Relaxed point defects in InSe (P63/mmc)

Each is one defect in a periodic cell, named by the atoms that it adds and removes. Nearby atoms may have rearranged, and its site needn't be the most stable one. Unless it was free, the lattice is the bulk crystal's, which may come from another functional.

One interstitial Br atom (BrIn28Se28, charge -1), relaxed in r2SCAN+rVV10:
57
Lattice="-8.0333 6.957 0 -10.0416 -3.4785 0 -2.0083 3.4785 16.9321" pbc="T T T"
Se -10.057 1.143 1.643
Se -14.076 1.171 1.641
Se -12.043 4.651 1.647
Se -6.038 1.166 1.704
Se -7.911 -2.229 1.819
Se -2.161 1.238 1.811
Se -8.024 4.484 1.811
In -10.061 -1.16 2.92
In -16.058 2.329 2.916
In -12.054 2.32 2.891
In -10.035 5.795 2.906
In -8.057 2.195 3.045
In -4.131 2.397 3.046
In -5.911 -1.102 3.051
In -10.062 -1.148 5.693
In -16.054 2.323 5.685
In -12.051 2.316 5.682
In -10.044 5.796 5.679
In -8.048 2.242 5.8
In -4.081 2.372 5.801
In -13.988 5.836 5.807
Se -8.031 4.639 6.937
Se -16.077 4.651 6.945
Se -10.107 1.135 7.021
Se -14.06 1.228 7.019
Se -2.034 1.159 6.956
Se -11.995 4.602 7.007
Se -6.031 1.17 7.115
Se -14.053 5.784 9.813
Se -8.087 2.351 9.922
Se -6.022 5.725 9.908
Se -9.974 5.82 9.906
Se -12.052 2.314 9.99
Se -4.007 2.303 9.982
Se -18.05 5.795 9.973
In -6.094 1.117 11.122
In -16.002 4.58 11.126
In -12.034 4.711 11.123
In -10.039 1.158 11.249
In -8.031 4.638 11.245
In -4.029 4.63 11.244
In -10.023 8.103 11.235
In -15.953 4.559 13.882
In -12.028 4.76 13.878
In -14.173 8.057 13.878
In -10.048 1.159 14.021
In -8.029 4.634 14.036
In -4.026 4.626 14.014
In -10.022 8.114 14.008
Se -12.058 2.471 15.116
Se -17.924 5.717 15.118
Se -12.173 9.183 15.11
Se -14.044 5.788 15.224
Se -8.04 2.304 15.281
Se -10.028 5.811 15.282
Se -6.009 5.785 15.288
Br -2.009 3.478 16.93

One interstitial Br atom (BrIn28Se28, charge +1), relaxed in r2SCAN+rVV10:
57
Lattice="-8.0333 6.957 0 -10.0416 -3.4785 0 -2.0083 3.4785 16.9321" pbc="T T T"
Se -1.983 1.462 1.291
Se -7.785 4.544 1.307
Se -12.233 4.555 1.296
In -10.001 5.845 1.469
Se -8.02 -2.258 1.604
Se -14.033 1.208 1.646
Se -10.003 1.215 1.6
Se -5.992 1.198 1.593
In -10.049 -1.139 2.836
In -5.945 -1.123 2.833
In -3.956 2.318 2.841
In -16.083 2.368 2.839
In -11.993 2.412 2.841
In -8.005 2.399 2.846
Br -10.043 5.864 4.232
In -10.045 -1.142 5.614
In -3.952 2.315 5.615
In -16.081 2.365 5.615
In -11.992 2.409 5.618
In -8.007 2.392 5.624
In -13.977 5.827 5.618
Se -14.033 1.204 6.811
Se -10.006 1.209 6.863
Se -5.985 1.188 6.863
Se -16.053 4.697 6.851
In -10.003 5.842 6.996
Se -7.784 4.546 7.149
Se -1.976 1.458 7.161
Se -12.235 4.551 7.161
Se -12.004 2.283 10.027
Se -7.982 2.287 10.033
Se -18.015 5.794 10.044
Se -14.043 5.815 10.038
Se -5.952 5.821 10.035
Se -4.006 2.317 10.062
Se -10.004 5.808 10.059
In -5.997 1.149 11.344
In -14.02 1.16 11.314
In -9.996 1.156 11.308
In -16.029 4.642 11.333
In -12.064 4.603 11.273
In -7.945 4.611 11.269
In -10.005 8.176 11.311
In -8.003 4.623 14.048
In -10.003 1.159 14.075
In -16.028 4.629 14.105
In -12.007 4.632 14.052
In -3.987 4.691 14.096
In -14.071 8.075 14.124
In -9.951 8.084 14.1
Se -11.991 2.328 15.343
Se -9.998 5.764 15.335
Se -12.001 9.274 15.331
Se -8.013 2.335 15.361
Se -18.02 5.811 15.364
Se -13.998 5.753 15.367
Se -6.021 5.784 15.357

One interstitial Br atom (BrIn28Se28, atomic moments summing to 0.5 μB), relaxed in r2SCAN+rVV10:
57
Lattice="-8.0333 6.957 0 -10.0416 -3.4785 0 -2.0083 3.4785 16.9321" pbc="T T T"
Se -1.989 1.508 1.313
Se -12.284 4.534 1.315
Se -7.745 4.548 1.34
In -10.012 5.843 1.453
Se -8.054 -2.238 1.6
Se -14.032 1.198 1.645
Se -9.982 1.249 1.594
Se -5.985 1.178 1.577
In -10.068 -1.101 2.843
In -5.972 -1.135 2.835
In -3.968 2.313 2.844
In -16.064 2.389 2.844
In -12.001 2.397 2.842
In -7.967 2.398 2.848
Br -10.054 5.825 4.23
In -10.062 -1.116 5.612
In -3.963 2.302 5.612
In -16.061 2.376 5.612
In -11.999 2.394 5.611
In -7.964 2.392 5.619
In -13.999 5.817 5.61
Se -14.027 1.188 6.81
Se -9.982 1.237 6.858
Se -5.978 1.166 6.881
Se -16.077 4.71 6.851
In -10.013 5.838 7.009
Se -1.982 1.498 7.146
Se -12.283 4.532 7.138
Se -7.746 4.547 7.123
Se -11.995 2.279 10.019
Se -7.974 2.29 10.038
Se -14.044 5.807 10.029
Se -10.007 5.806 10.035
Se -5.958 5.816 10.033
Se -4.001 2.312 10.074
Se -18.024 5.792 10.055
In -5.995 1.141 11.349
In -14.015 1.168 11.311
In -9.993 1.161 11.309
In -16.029 4.64 11.331
In -12.061 4.605 11.267
In -7.952 4.621 11.274
In -10.006 8.157 11.327
In -12.005 4.624 14.048
In -7.997 4.617 14.05
In -10.006 1.15 14.075
In -16.011 4.632 14.101
In -3.984 4.685 14.087
In -14.065 8.088 14.128
In -9.955 8.096 14.106
Se -11.991 2.317 15.346
Se -9.996 5.762 15.33
Se -8.019 2.324 15.368
Se -18.006 5.799 15.363
Se -13.984 5.754 15.369
Se -6.014 5.783 15.351
Se -12.003 9.279 15.355
